Relaxed crystal structures

Ba3BeZr6Cl18 (R-3c), relaxed in r2SCAN+rVV10:
{"group": "R-3c", "cell": {"a": 9.694, "c": 52.188}, "sites": [["Ba", "6a", 0, 0, 0.25], ["Ba", "12c", 0, 0, 0.1114], ["Be", "6b", 0, 0, 0], ["Zr", "36f", 0.0164, 0.2053, 0.4746], ["Cl", "36f", 0.0173, 0.2172, 0.5577], ["Cl", "36f", 0.0255, 0.4455, 0.4473], ["Cl", "36f", 0.0979, 0.5278, 0.8323]]}

BeZr6Cl12 (R-3), relaxed in r2SCAN+rVV10:
{"group": "R-3", "cell": {"a": 13.146, "c": 8.838}, "sites": [["Be", "3a", 0, 0, 0], ["Zr", "18f", 0.16, 0.0441, 0.1545], ["Cl", "18f", 0.309, 0.2286, 0.0017], ["Cl", "18f", 0.129, 0.1782, 0.3303]]}

ZrCl3 (Pmmn), relaxed in r2SCAN+rVV10:
{"group": "Pmmn", "origin": 2, "cell": {"a": 6.072, "b": 10.963, "c": 6.333}, "sites": [["Zr", "4f", 0.0116, 0.25, 0.2532], ["Cl", "2a", 0.25, 0.25, 0.5798], ["Cl", "4e", 0.25, 0.4133, 0.0895], ["Cl", "2b", 0.25, 0.75, 0.0652], ["Cl", "4e", 0.25, 0.5906, 0.5879]]}

ZrCl2 (R3m), relaxed in r2SCAN+rVV10:
{"group": "R3m", "cell": {"a": 3.389, "c": 19.378}, "sites": [["Zr", "3a", 0, 0, 0], ["Cl", "3a", 0, 0, 0.245], ["Cl", "3a", 0, 0, 0.4217]]}

ZrCl3 (C2/m), relaxed in r2SCAN+rVV10:
{"group": "C2/m", "cell": {"a": 6.339, "b": 10.601, "c": 6.347, "beta": 107.13}, "sites": [["Zr", "4g", 0, 0.1427, 0], ["Cl", "4i", 0.249, 0, 0.2751], ["Cl", "8j", 0.2493, 0.3264, 0.2339]]}

ZrCl3 (Pmmn), relaxed in PBE0:
{"group": "Pmmn", "origin": 2, "cell": {"a": 6.132, "b": 12.331, "c": 7.14}, "sites": [["Zr", "4f", 0.0148, 0.25, 0.2573], ["Cl", "2a", 0.25, 0.25, 0.5458], ["Cl", "4e", 0.25, 0.3946, 0.1128], ["Cl", "2b", 0.25, 0.75, 0.0218], ["Cl", "4e", 0.25, 0.61, 0.6034]]}
